Relaxed structures from a DFT study of interstitial H at the As core of the 30° Shockley partial in GaAs (F-43m)

They can include metastable forms and reference structures, such as a clean host or a free molecule. Learned potentials proposed many of the starting structures, and made any amorphous part.

The defect in the dipole's cell (As288Ga288H), relaxed in r2SCAN:
577
Lattice="21.4436 -19.6645 0.9696 20.3312 19.6645 -0.8532 0 0 16.0337" pbc="T T T"
As 12.494 9.406 -0.364
Ga 28.725 10.241 -0.282
As 17.19 6.129 -0.188
As 24.151 6.125 -0.153
Ga 19.51 6.94 -0.154
Ga 26.458 6.943 -0.204
As 19.489 9.396 -0.166
As 26.429 9.395 -0.207
Ga 14.827 10.213 -0.236
Ga 21.806 10.211 -0.159
As 14.855 12.675 -0.207
Ga 17.245 3.673 -0.121
Ga 24.217 3.672 -0.098
As 21.813 12.668 -0.123
Ga 17.186 13.486 -0.134
Ga 24.126 13.491 -0.15
As 24.164 15.947 -0.073
Ga 22.027 0.4 0.042
As 17.253 15.943 -0.046
Ga 19.584 16.776 -0.021
As 12.871 -0.439 0.083
Ga 15.14 0.392 0.066
Ga 26.862 -2.858 0.236
Ga 12.944 -2.886 0.293
As 31.643 -3.586 0.395
Ga 10.716 -6.22 0.496
Ga 31.624 -6.069 0.494
As 10.689 -3.804 0.479
As 8.393 -6.99 0.602
Ga 6.138 -2.872 0.718
As 6.244 -0.403 0.831
Ga 33.998 -2.81 0.861
Ga 3.981 0.426 0.964
As 41.22 -0.424 1.1
Ga 38.933 0.412 1.164
As 4.227 2.881 1.203
As 34.162 -0.368 1.285
Ga 6.583 3.692 1.252
As 6.638 6.151 1.362
Ga 34.489 3.747 1.508
As 34.528 6.188 1.54
Ga 8.985 6.927 1.544
Ga 11.328 10.252 1.613
As 11.397 2.8 1.661
As 32.19 2.994 1.678
As 13.68 6.118 1.716
Ga 29.909 7.001 1.675
As 29.892 9.439 1.696
Ga 13.721 3.655 1.787
As 27.622 6.136 1.791
Ga 16.008 6.937 1.801
As 15.997 9.397 1.781
As 22.959 9.389 1.842
Ga 18.322 10.21 1.835
Ga 25.269 10.202 1.806
As 25.26 12.651 1.84
As 18.429 2.855 1.904
As 25.382 2.856 1.91
Ga 20.74 3.669 1.917
Ga 27.679 3.68 1.851
As 20.677 6.123 1.859
Ga 22.989 6.936 1.852
As 18.34 12.669 1.872
Ga 20.66 13.488 1.89
As 23.22 -0.419 2.045
As 30.043 -0.409 1.954
Ga 25.521 0.403 2.008
As 20.714 15.945 1.976
Ga 23.033 16.78 1.954
As 16.282 -0.418 2.098
Ga 11.698 0.379 2.06
Ga 18.574 0.404 2.058
As 18.73 -16.789 2.211
Ga 21.043 -15.958 2.175
As 21.043 -3.685 2.188
Ga 16.399 -2.87 2.213
Ga 23.356 -2.871 2.19
As 21.109 -13.503 2.254
Ga 16.5 -12.668 2.314
Ga 23.43 -12.684 2.261
As 16.504 -10.219 2.337
As 23.452 -10.227 2.29
Ga 18.813 -9.405 2.292
Ga 25.777 -9.414 2.331
As 18.791 -6.952 2.274
As 25.769 -6.956 2.305
Ga 21.102 -6.138 2.257
As 14.105 -3.7 2.295
As 28.053 -3.679 2.284
Ga 30.373 -2.822 2.321
Ga 14.154 -6.151 2.351
Ga 28.095 -6.136 2.376
Ga 32.169 0.654 2.381
As 30.45 -10.259 2.479
Ga 11.878 -9.435 2.464
As 11.862 -6.996 2.492
As 32.793 -6.935 2.534
Ga 9.551 -3.041 2.513
Ga 7.231 -6.201 2.625
As 7.237 -3.763 2.688
As 9.572 -0.61 2.746
Ga 35.134 -6.152 2.755
As 35.19 -3.693 2.844
Ga 37.545 -2.892 2.935
Ga 7.378 0.436 2.854
As 2.845 -0.418 2.963
Ga 0.559 0.419 3.027
As 37.788 -0.438 3.149
Ga 35.505 0.365 3.252
As 7.756 2.851 3.269
As 35.616 2.853 3.464
Ga 10.149 3.576 3.594
As 10.155 6.066 3.586
Ga 33.381 6.99 3.563
As 12.491 9.401 3.645
Ga 31.085 3.848 3.692
As 31.051 6.262 3.682
Ga 12.485 6.923 3.693
Ga 28.736 10.222 3.724
As 14.928 2.843 3.835
As 28.842 2.861 3.843
As 17.187 6.124 3.821
Ga 26.463 6.947 3.802
As 19.487 9.393 3.842
As 26.431 9.397 3.799
Ga 14.822 10.215 3.773
Ga 21.804 10.209 3.85
As 14.845 12.68 3.804
As 21.916 2.853 3.931
Ga 17.247 3.668 3.888
Ga 24.218 3.67 3.908
As 24.157 6.124 3.853
Ga 19.508 6.937 3.855
As 21.812 12.666 3.885
Ga 17.177 13.486 3.879
Ga 24.126 13.486 3.86
As 24.168 15.944 3.936
Ga 22.061 0.401 4.039
Ga 28.915 0.38 3.979
As 17.234 15.944 3.974
Ga 19.562 16.776 3.992
As 19.768 -0.418 4.057
As 26.629 -0.422 4.056
Ga 15.103 0.396 4.092
As 22.184 -16.783 4.174
Ga 17.577 -15.964 4.231
Ga 24.515 -15.953 4.181
As 17.577 -3.691 4.213
As 24.532 -3.691 4.218
Ga 19.878 -2.87 4.182
As 12.808 -0.434 4.171
As 17.641 -13.506 4.302
As 24.586 -13.497 4.268
Ga 19.952 -12.684 4.265
Ga 26.919 -12.684 4.328
As 19.968 -10.227 4.293
As 26.951 -10.221 4.35
Ga 22.285 -9.411 4.29
As 15.329 -6.965 4.339
As 22.268 -6.956 4.27
Ga 17.632 -6.142 4.28
Ga 24.588 -6.145 4.294
Ga 12.951 -2.887 4.305
Ga 26.85 -2.867 4.252
H 9.804 -0.583 4.257
As 13.05 -10.241 4.438
Ga 15.35 -9.412 4.353
As 29.299 -6.933 4.407
As 31.659 -3.584 4.399
Ga 29.286 -9.408 4.456
Ga 10.702 -6.199 4.519
Ga 31.629 -6.068 4.499
As 10.677 -3.754 4.543
As 8.391 -7 4.61
Ga 6.152 -2.899 4.731
Ga 34.038 -2.847 4.854
As 6.301 -0.429 4.878
Ga 32.253 0.649 4.864
Ga 4.017 0.422 4.978
As 41.156 -0.423 5.125
Ga 38.867 0.414 5.204
As 4.23 2.879 5.211
As 34.376 -0.434 5.28
Ga 6.581 3.69 5.269
As 6.638 6.149 5.371
Ga 34.51 3.751 5.486
As 34.536 6.189 5.548
As 32.227 2.973 5.642
Ga 8.984 6.927 5.552
Ga 11.326 10.253 5.621
As 11.38 2.773 5.693
As 13.673 6.106 5.727
Ga 29.904 7.003 5.714
As 29.892 9.437 5.719
Ga 13.717 3.638 5.801
Ga 27.671 3.683 5.83
As 27.617 6.137 5.801
Ga 16.003 6.93 5.809
As 15.994 9.391 5.787
As 22.959 9.388 5.849
Ga 18.32 10.204 5.842
Ga 25.27 10.198 5.815
As 30.241 -0.352 5.95
As 18.439 2.856 5.91
As 25.375 2.855 5.919
Ga 20.748 3.67 5.924
As 20.68 6.123 5.866
Ga 22.992 6.935 5.857
As 25.259 12.647 5.851
As 18.338 12.662 5.878
Ga 20.658 13.483 5.896
Ga 18.612 0.406 6.045
Ga 25.485 0.401 6.046
As 20.708 15.941 5.977
Ga 23.023 16.778 5.957
As 16.332 -0.426 6.07
As 23.196 -0.423 6.072
As 18.714 -16.787 6.224
Ga 21.031 -15.955 6.187
As 21.042 -3.687 6.202
Ga 16.421 -2.879 6.213
Ga 23.353 -2.873 6.203
Ga 11.655 0.364 6.226
As 21.102 -13.5 6.264
Ga 16.505 -12.667 6.321
Ga 23.424 -12.677 6.271
As 16.507 -10.219 6.349
As 23.451 -10.22 6.299
Ga 18.815 -9.406 6.303
Ga 25.778 -9.406 6.342
As 18.791 -6.954 6.288
As 25.776 -6.946 6.314
Ga 21.102 -6.14 6.269
As 14.132 -3.718 6.286
As 28.075 -3.659 6.288
Ga 30.401 -2.785 6.319
Ga 14.171 -6.169 6.351
Ga 28.105 -6.121 6.383
As 30.449 -10.259 6.486
Ga 11.888 -9.469 6.457
As 11.886 -7.039 6.466
As 32.788 -6.934 6.544
Ga 7.232 -6.212 6.635
Ga 9.535 -3.027 6.619
As 7.227 -3.772 6.715
Ga 35.128 -6.151 6.775
As 35.173 -3.69 6.879
As 2.826 -0.419 6.946
Ga 7.346 0.429 6.949
Ga 37.523 -2.88 6.956
Ga 0.552 0.423 7.01
As 9.524 -0.623 7.227
As 37.703 -0.419 7.203
Ga 35.407 0.443 7.34
As 7.754 2.851 7.285
As 35.597 2.901 7.486
Ga 10.15 3.594 7.616
As 10.152 6.077 7.595
Ga 33.377 6.982 7.576
Ga 31.086 3.727 7.68
As 31.071 6.178 7.683
Ga 12.486 6.928 7.701
As 12.492 9.404 7.652
Ga 28.726 10.225 7.734
As 14.947 2.848 7.842
As 28.813 2.884 7.842
As 17.193 6.13 7.828
Ga 26.458 6.938 7.813
As 26.428 9.389 7.809
Ga 14.826 10.211 7.78
As 14.852 12.673 7.81
Ga 28.999 0.439 7.915
As 21.915 2.852 7.943
Ga 17.259 3.677 7.893
Ga 24.219 3.671 7.919
As 24.151 6.124 7.864
Ga 19.513 6.94 7.863
As 19.487 9.394 7.851
Ga 21.804 10.207 7.858
As 21.806 12.663 7.894
Ga 17.183 13.484 7.883
Ga 24.117 13.479 7.868
As 24.139 15.934 7.943
As 26.699 -0.409 8.034
As 17.245 15.941 7.971
Ga 19.573 16.775 7.998
As 12.975 -0.464 8.132
As 19.743 -0.417 8.082
Ga 15.22 0.408 8.065
Ga 22.038 0.399 8.062
As 22.183 -16.781 8.178
Ga 17.576 -15.958 8.248
Ga 24.513 -15.95 8.188
As 17.573 -3.69 8.23
As 24.541 -3.683 8.226
Ga 19.874 -2.869 8.195
As 17.639 -13.501 8.315
As 24.584 -13.495 8.273
Ga 19.95 -12.681 8.277
Ga 26.919 -12.689 8.338
As 19.97 -10.225 8.304
Ga 22.286 -9.408 8.301
As 22.273 -6.952 8.28
Ga 17.627 -6.143 8.293
Ga 24.593 -6.138 8.302
Ga 12.994 -2.925 8.3
Ga 26.861 -2.858 8.254
As 26.95 -10.225 8.359
Ga 15.344 -9.417 8.365
As 15.323 -6.967 8.356
As 29.294 -6.935 8.416
As 31.642 -3.586 8.411
As 13.039 -10.24 8.46
Ga 29.284 -9.409 8.463
Ga 10.737 -6.31 8.496
Ga 31.623 -6.069 8.51
As 10.762 -3.902 8.495
As 8.395 -7.007 8.616
Ga 6.106 -2.9 8.739
Ga 33.998 -2.809 8.878
As 6.14 -0.426 8.88
Ga 3.901 0.443 8.991
As 41.198 -0.425 9.127
Ga 38.916 0.413 9.186
As 4.218 2.887 9.222
As 34.163 -0.368 9.303
Ga 6.587 3.682 9.287
As 6.636 6.143 9.384
Ga 34.489 3.746 9.529
As 34.529 6.186 9.566
Ga 8.982 6.931 9.564
Ga 11.327 10.252 9.63
As 11.426 2.808 9.683
As 32.19 2.993 9.697
As 13.688 6.128 9.731
Ga 29.909 6.999 9.693
As 29.893 9.437 9.716
As 9.583 -0.627 9.767
Ga 13.742 3.669 9.805
As 27.622 6.136 9.81
Ga 16.014 6.943 9.818
As 15.999 9.401 9.798
Ga 25.272 10.206 9.822
As 18.435 2.857 9.922
As 25.382 2.856 9.928
Ga 20.745 3.671 9.934
Ga 27.679 3.68 9.869
As 20.68 6.125 9.876
Ga 22.992 6.938 9.869
As 22.962 9.391 9.858
Ga 18.324 10.212 9.852
As 18.339 12.669 9.89
As 25.267 12.656 9.853
Ga 20.659 13.487 9.909
As 30.043 -0.409 9.972
Ga 25.521 0.403 10.028
As 20.707 15.943 9.993
Ga 23.024 16.777 9.974
As 16.298 -0.418 10.118
As 23.221 -0.419 10.069
Ga 11.772 0.39 10.056
Ga 18.587 0.407 10.079
As 18.724 -16.788 10.23
Ga 21.035 -15.955 10.196
As 21.045 -3.685 10.211
Ga 16.415 -2.872 10.23
Ga 23.357 -2.87 10.21
As 21.105 -13.5 10.273
Ga 16.5 -12.669 10.335
Ga 23.425 -12.681 10.282
As 23.45 -10.224 10.309
Ga 18.813 -9.406 10.313
As 18.793 -6.953 10.297
As 25.768 -6.954 10.324
Ga 21.104 -6.138 10.277
As 14.126 -3.711 10.318
As 28.052 -3.678 10.301
Ga 30.373 -2.822 10.338
As 16.505 -10.22 10.36
Ga 25.775 -9.411 10.351
Ga 14.163 -6.162 10.368
Ga 28.094 -6.135 10.394
Ga 9.568 -3.013 10.425
Ga 32.17 0.654 10.4
As 30.448 -10.256 10.494
Ga 11.882 -9.446 10.488
As 11.871 -7.009 10.517
As 32.792 -6.935 10.55
Ga 7.24 -6.195 10.636
As 7.255 -3.753 10.688
Ga 35.133 -6.152 10.772
Ga 7.493 0.405 10.77
As 35.189 -3.693 10.862
Ga 37.543 -2.892 10.955
As 2.815 -0.423 10.991
Ga 0.537 0.422 11.053
As 37.784 -0.439 11.175
Ga 35.502 0.364 11.274
As 7.802 2.824 11.275
As 35.616 2.852 11.485
Ga 10.178 3.595 11.616
As 10.162 6.079 11.597
Ga 33.379 6.997 11.588
Ga 31.085 3.85 11.711
As 31.051 6.264 11.702
Ga 12.492 6.931 11.71
As 12.494 9.407 11.661
Ga 28.738 10.234 11.74
As 17.19 6.128 11.838
Ga 26.464 6.952 11.819
As 26.433 9.404 11.817
Ga 14.826 10.22 11.79
As 14.847 12.683 11.821
As 14.931 2.855 11.853
As 21.915 2.855 11.95
As 28.842 2.862 11.861
Ga 17.251 3.672 11.905
Ga 24.218 3.672 11.926
As 24.159 6.127 11.871
Ga 19.51 6.94 11.872
As 19.49 9.396 11.859
Ga 21.807 10.212 11.866
As 21.819 12.669 11.901
Ga 17.179 13.488 11.897
Ga 24.133 13.491 11.875
As 24.182 15.948 11.944
Ga 28.915 0.381 11.997
As 17.237 15.945 11.992
Ga 19.566 16.775 12.013
As 12.779 -0.435 12.146
As 19.76 -0.416 12.085
As 26.63 -0.421 12.075
Ga 15.079 0.408 12.084
Ga 22.056 0.403 12.062
As 22.181 -16.781 12.191
Ga 24.514 -15.952 12.203
As 17.573 -3.687 12.24
As 24.533 -3.69 12.238
Ga 19.875 -2.868 12.204
Ga 17.576 -15.964 12.252
As 17.641 -13.506 12.323
As 24.585 -13.496 12.286
Ga 19.951 -12.683 12.286
Ga 26.92 -12.685 12.348
As 19.968 -10.227 12.314
Ga 22.284 -9.41 12.31
As 22.269 -6.955 12.29
Ga 17.629 -6.139 12.301
Ga 24.588 -6.143 12.313
Ga 12.938 -2.886 12.3
Ga 26.851 -2.866 12.271
As 26.951 -10.222 12.367
Ga 15.348 -9.407 12.375
As 15.325 -6.959 12.366
As 29.299 -6.933 12.423
As 31.659 -3.584 12.416
As 13.047 -10.231 12.47
Ga 29.286 -9.407 12.473
Ga 10.683 -6.14 12.503
Ga 31.629 -6.068 12.516
As 10.645 -3.679 12.504
As 8.39 -6.986 12.625
Ga 6.168 -2.889 12.738
As 6.382 -0.429 12.822
Ga 34.037 -2.848 12.872
Ga 4.078 0.417 12.948
Ga 32.252 0.649 12.883
As 41.158 -0.424 13.155
Ga 38.869 0.413 13.229
As 4.248 2.874 13.218
As 34.374 -0.435 13.301
Ga 6.604 3.671 13.28
As 6.648 6.137 13.378
Ga 34.509 3.752 13.505
As 34.536 6.192 13.567
Ga 8.989 6.929 13.568
Ga 11.328 10.254 13.639
As 11.395 2.8 13.694
As 32.227 2.974 13.66
As 13.681 6.119 13.744
Ga 29.904 7.013 13.732
As 29.89 9.45 13.737
Ga 13.719 3.654 13.82
Ga 27.671 3.687 13.847
As 27.618 6.143 13.818
Ga 16.008 6.938 13.826
As 15.999 9.398 13.804
Ga 25.273 10.209 13.832
As 18.433 2.857 13.93
As 25.376 2.857 13.936
Ga 20.744 3.67 13.943
As 20.68 6.125 13.883
Ga 22.992 6.939 13.874
As 22.963 9.393 13.867
Ga 18.325 10.209 13.859
As 18.345 12.667 13.894
As 25.269 12.661 13.867
Ga 20.666 13.489 13.913
As 30.242 -0.352 13.967
As 20.726 15.946 13.993
Ga 23.046 16.783 13.971
As 16.279 -0.416 14.09
As 23.195 -0.421 14.09
Ga 11.537 0.363 14.114
Ga 18.574 0.406 14.063
Ga 25.484 0.403 14.064
As 18.716 -16.788 14.242
Ga 21.033 -15.957 14.206
As 21.04 -3.686 14.222
Ga 16.392 -2.868 14.229
Ga 23.351 -2.872 14.221
As 21.104 -13.501 14.282
Ga 16.505 -12.665 14.34
Ga 23.426 -12.678 14.29
As 23.453 -10.221 14.316
Ga 18.813 -9.403 14.322
As 18.789 -6.951 14.307
As 25.777 -6.946 14.331
Ga 21.1 -6.139 14.287
As 14.098 -3.695 14.31
As 28.076 -3.659 14.306
Ga 30.402 -2.786 14.337
As 16.505 -10.216 14.369
Ga 25.78 -9.406 14.359
Ga 14.152 -6.145 14.368
Ga 28.106 -6.122 14.4
As 30.451 -10.258 14.502
Ga 11.872 -9.418 14.474
As 11.852 -6.974 14.481
As 32.79 -6.933 14.561
Ga 9.527 -2.867 14.575
Ga 7.24 -6.18 14.653
As 7.253 -3.742 14.723
Ga 35.129 -6.15 14.792
As 35.175 -3.69 14.897
As 2.889 -0.415 14.943
Ga 7.492 0.403 14.887
Ga 37.525 -2.88 14.974
Ga 0.597 0.419 15.02
As 9.628 -0.561 15.225
As 37.704 -0.42 15.224
As 7.761 2.845 15.298
Ga 35.408 0.442 15.358
As 35.599 2.9 15.502
Ga 10.141 3.593 15.615
As 10.157 6.079 15.61
Ga 33.373 6.995 15.588
Ga 31.086 3.731 15.696
As 31.07 6.183 15.698
Ga 12.486 6.93 15.718
Ga 29 0.441 15.931
As 14.934 2.842 15.86
As 28.814 2.886 15.858
As 26.7 -0.409 16.05
As 21.912 2.853 15.96
As 19.727 -0.416 16.093
As 22.196 -16.784 16.191
Ga 24.527 -15.959 16.199
As 17.557 -3.684 16.242
As 24.542 -3.683 16.242
Ga 19.861 -2.868 16.21
Ga 17.578 -15.959 16.265
As 17.641 -13.501 16.331
As 24.591 -13.501 16.287
Ga 19.952 -12.682 16.294
Ga 26.926 -12.692 16.346
As 19.971 -10.226 16.321
Ga 22.288 -9.408 16.317
As 22.274 -6.953 16.296
Ga 17.617 -6.137 16.307
Ga 24.594 -6.139 16.319
As 26.953 -10.228 16.372
Ga 15.338 -9.406 16.38
As 15.311 -6.956 16.369
As 29.295 -6.936 16.433
As 13.031 -10.221 16.466
Ga 29.286 -9.411 16.48
